Relaxed surfaces of Zr15N10Pb6 (P-3m1)

Miller indices refer to the conventional cell with roughly a = 3.3 Å, c = 55.2 Å. A slab's termination, or an adsorbate's site, needn't be the most stable one. Unless it was free, the lattice is the bulk crystal's, which may come from another functional.

A (0001) slab (10 N, 6 Pb and 15 Zr atoms), relaxed in r2SCAN:
31
Lattice="3.2902 0 0 -1.6451 2.8494 0 0 0 66.1917" pbc="T T F"
Pb 0 1.9 7.553
Zr 1.645 0.95 10.251
N 0 0 11.461
Zr 0 1.9 12.743
Pb 1.645 0.95 15.244
Zr 0 1.9 17.747
N 0 0 19.029
Zr 1.645 0.95 20.259
N 0 1.9 21.62
Zr 0 0 22.975
N 1.645 0.95 24.205
Zr 0 1.9 25.492
Pb 0 0 27.999
Zr 0 1.9 30.491
N 1.645 0.95 31.812
Zr 0 0 33.096
N 0 1.9 34.38
Zr 1.645 0.95 35.7
Pb 0 0 38.193
Zr 1.645 0.95 40.7
N 0 1.9 41.986
Zr 0 0 43.216
N 1.645 0.95 44.572
Zr 0 1.9 45.933
N 0 0 47.162
Zr 1.645 0.95 48.444
Pb 0 1.9 50.948
Zr 1.645 0.95 53.448
N 0 0 54.731
Zr 0 1.9 55.941
Pb 1.645 0.95 58.639
